Relaxed point defects in ScHf3N (Pmn21)

Each is one defect in a periodic cell, named by the atoms that it adds and removes. Nearby atoms may have rearranged, and its site needn't be the most stable one. Unless it was free, the lattice is the bulk crystal's, which may come from another functional.

Ba in place of one Sc atom (BaHf36N12Sc11), relaxed in r2SCAN:
60
Lattice="6.445 5.637 -5.1388 -6.445 5.637 -5.1388 0 0 15.4163" pbc="T T T"
Hf 0 10.279 -7.606
N 0 8.479 -6.395
Sc 0 6.626 -5.153
Hf -3.159 6.61 -5.143
Hf 3.159 6.61 -5.143
Hf -1.614 9.301 -5.086
Hf 1.614 9.301 -5.086
N -3.226 8.407 -3.844
N 3.226 8.407 -3.844
Sc -3.236 4.678 -2.584
Hf 0 4.739 -2.624
Sc 3.236 4.678 -2.584
Hf 0 10.33 -2.573
Hf -1.595 7.635 -2.524
Hf 1.595 7.635 -2.524
N 0 3.009 -1.329
N 0 8.531 -1.273
Ba 0 0.656 0.001
Hf -1.621 3.68 0.043
Hf 1.621 3.68 0.043
Hf -3.216 6.598 -0.013
Sc 0 6.629 -0.005
Hf 3.216 6.598 -0.013
Hf -1.626 9.293 0.049
Hf 1.626 9.293 0.049
N -3.227 8.391 1.301
N 3.227 8.391 1.301
Hf 0 10.287 2.472
Sc -3.223 4.671 2.558
Hf 0 4.692 2.56
Sc 3.223 4.671 2.558
Hf -1.613 7.619 2.624
Hf 1.613 7.619 2.624
Hf -1.63 2.017 2.655
Hf 1.63 2.017 2.655
N 0 2.896 3.871
N 0 8.569 3.884
Sc 0 0.985 5.12
Hf -3.234 6.572 5.134
Sc 0 6.612 5.132
Hf 3.234 6.572 5.134
Hf -1.62 3.658 5.191
Hf 1.62 3.658 5.191
Hf -1.672 9.195 5.198
Hf 1.672 9.195 5.198
N -3.235 8.392 6.45
N 3.235 8.392 6.45
Sc -3.213 4.657 7.698
Hf 0 4.676 7.711
Sc 3.213 4.657 7.698
Hf -1.599 1.974 7.754
Hf 1.599 1.974 7.754
Hf -1.612 7.612 7.771
Hf 1.612 7.612 7.771
N 0 2.869 9.005
Sc 0 0.978 10.275
Hf -1.608 3.649 10.318
Hf 1.608 3.649 10.318
Hf -1.604 2.035 12.88
Hf 1.604 2.035 12.88

Ba in place of one Hf atom (BaHf35N12Sc12), relaxed in r2SCAN:
60
Lattice="6.445 5.637 -5.1388 -6.445 5.637 -5.1388 0 0 15.4163" pbc="T T T"
Hf 0.004 10.303 -7.711
N 0.004 8.496 -6.407
Hf -3.212 6.584 -5.137
Sc 0.004 6.604 -5.143
Hf 3.221 6.584 -5.137
Hf -1.603 9.278 -5.088
Hf 1.612 9.278 -5.088
N -3.232 8.398 -3.829
N 3.241 8.398 -3.829
Sc -3.221 4.659 -2.569
Sc 3.23 4.659 -2.569
Hf 0.004 10.307 -2.566
Hf 0.004 4.674 -2.541
Hf -1.608 7.622 -2.529
Hf 1.617 7.622 -2.529
N 0.004 2.834 -1.277
N 0.004 8.531 -1.277
Sc 0.004 6.659 -0.118
Sc 0.004 0.963 0.005
Hf -1.65 3.598 -0.015
Hf 1.659 3.597 -0.016
Hf -3.193 6.582 0.017
Hf 3.201 6.582 0.017
Hf -1.621 9.298 0.041
Hf 1.629 9.298 0.041
N -3.238 8.421 1.298
N 3.246 8.421 1.297
Ba 0.004 5.004 2.503
Hf -1.586 1.945 2.633
Hf 1.594 1.945 2.633
Sc -3.282 4.661 2.565
Sc 3.291 4.661 2.565
Hf -1.68 7.727 2.624
Hf 1.688 7.728 2.623
Hf 0.004 10.307 2.563
N 0.004 2.743 3.943
N 0.004 8.459 3.868
Hf -3.226 6.605 5.142
Hf 3.234 6.604 5.142
Sc 0.004 0.909 5.181
Hf -1.603 3.611 5.194
Hf 1.611 3.611 5.194
Sc 0.004 6.658 5.242
Hf -1.62 9.303 5.184
Hf 1.628 9.303 5.184
N -3.222 8.411 6.437
N 3.23 8.411 6.437
Sc -3.196 4.692 7.7
Hf 0.004 4.676 7.689
Sc 3.205 4.692 7.7
Hf -1.586 1.99 7.759
Hf 1.595 1.99 7.759
Hf -1.611 7.623 7.759
Hf 1.619 7.622 7.759
N 0.004 2.88 9.014
Sc 0.004 0.978 10.269
Hf -1.612 3.662 10.327
Hf 1.62 3.663 10.326
Hf -1.602 1.972 12.886
Hf 1.61 1.972 12.886

Ba in place of one N atom (BaHf36N11Sc12), relaxed in r2SCAN:
60
Lattice="6.445 5.637 -5.1388 -6.445 5.637 -5.1388 0 0 15.4163" pbc="T T T"
Hf 0.004 10.306 -7.701
N 0.004 8.49 -6.429
Hf -3.177 6.575 -5.174
Sc 0.004 6.605 -5.166
Hf 3.186 6.575 -5.174
Hf -1.592 9.293 -5.108
Hf 1.6 9.293 -5.108
N -3.158 8.427 -3.871
N 3.166 8.426 -3.871
Sc -3.176 4.638 -2.571
Sc 3.184 4.638 -2.571
Hf 0.004 4.669 -2.572
Hf -1.572 7.602 -2.542
Hf 1.58 7.602 -2.542
Hf 0.004 10.319 -2.538
N 0.004 2.856 -1.27
N 0.004 8.542 -1.283
Sc 0.004 6.671 -0.14
Sc 0.004 0.951 -0.016
Hf -1.631 3.637 0.037
Hf 1.64 3.637 0.037
Hf -3.198 6.611 0.008
Hf 3.206 6.611 0.008
Hf -1.571 9.335 0.062
Hf 1.579 9.335 0.061
N -3.136 8.381 1.36
N 3.145 8.381 1.36
Hf 0.005 5.075 2.151
Hf -1.847 1.678 2.433
Hf 1.855 1.678 2.434
Sc -3.218 4.638 2.558
Sc 3.227 4.639 2.558
Hf -1.575 7.632 2.639
Hf 1.583 7.632 2.64
Hf 0.004 10.324 2.612
Ba 0.003 3.125 3.781
N 0.004 8.511 3.913
Sc 0.004 6.594 5.123
Hf -3.272 6.603 5.152
Hf 3.28 6.603 5.152
Hf -1.606 9.292 5.217
Hf 1.614 9.292 5.217
Sc 0.004 0.734 5.334
Hf -1.878 3.87 5.409
Hf 1.886 3.87 5.408
N -3.218 8.395 6.45
N 3.226 8.395 6.45
Hf 0.004 4.691 7.706
Hf -1.587 7.591 7.747
Hf 1.595 7.591 7.747
Hf -1.612 1.977 7.773
Hf 1.621 1.977 7.773
Sc -3.283 4.672 7.794
Sc 3.292 4.671 7.793
N 0.004 2.881 9.015
Sc 0.004 0.987 10.295
Hf -1.607 3.647 10.337
Hf 1.615 3.647 10.337
Hf -1.593 1.976 12.895
Hf 1.601 1.976 12.895
